Relaxed crystal structures

SrFe3(PO4)3 (Imma), relaxed in r2SCAN+U:
{"group": "Imma", "cell": {"a": 10.484, "b": 13.47, "c": 6.542}, "sites": [["Sr", "4e", 0, 0.25, 0.4002], ["Fe", "4a", 0, 0, 0], ["Fe", "8g", 0.25, 0.6321, 0.25], ["P", "4e", 0, 0.25, 0.9052], ["P", "8g", 0.25, 0.0733, 0.25], ["O", "8h", 0, 0.1574, 0.0417], ["O", "8i", 0.1164, 0.25, 0.76], ["O", "16j", 0.1386, 0.0012, 0.796], ["O", "16j", 0.2103, 0.1363, 0.4329]]}

LiFe2InGa2O8 (P2/m), relaxed in r2SCAN+U:
{"group": "P2/m", "cell": {"a": 5.559, "b": 3.217, "c": 9.107, "beta": 101.25}, "sites": [["Li", "1a", 0, 0, 0], ["In", "1e", 0.5, 0.5, 0], ["Fe", "2m", 0.2233, 0, 0.6605], ["Ga", "2n", 0.7266, 0.5, 0.684], ["O", "2m", 0.1398, 0, 0.3862], ["O", "2n", 0.6179, 0.5, 0.3836], ["O", "2m", 0.2995, 0, 0.8643], ["O", "2n", 0.7915, 0.5, 0.8821]]}

Sr5CaFe4O12 (Amm2), relaxed in r2SCAN+U:
{"group": "Amm2", "cell": {"a": 5.499, "b": 5.5, "c": 19.854}, "sites": [["Sr", "2a", 0, 0, 0.0001], ["Sr", "2b", 0.5, 0, 0.5], ["Ca", "2a", 0, 0, 0.1793], ["Sr", "2b", 0.5, 0, 0.6807], ["Sr", "2a", 0, 0, 0.8185], ["Sr", "2b", 0.5, 0, 0.3184], ["Fe", "2b", 0.5, 0, 0.103], ["Fe", "2a", 0, 0, 0.603], ["Fe", "2b", 0.5, 0, 0.8975], ["Fe", "2a", 0, 0, 0.3954], ["O", "2b", 0.5, 0, 0.1973], ["O", "2a", 0, 0, 0.6973], ["O", "2b", 0.5, 0, 0.8029], ["O", "2a", 0, 0, 0.299], ["O", "8f", 0.2486, 0.2486, 0.0854], ["O", "8f", 0.2495, 0.2507, 0.9151]]}
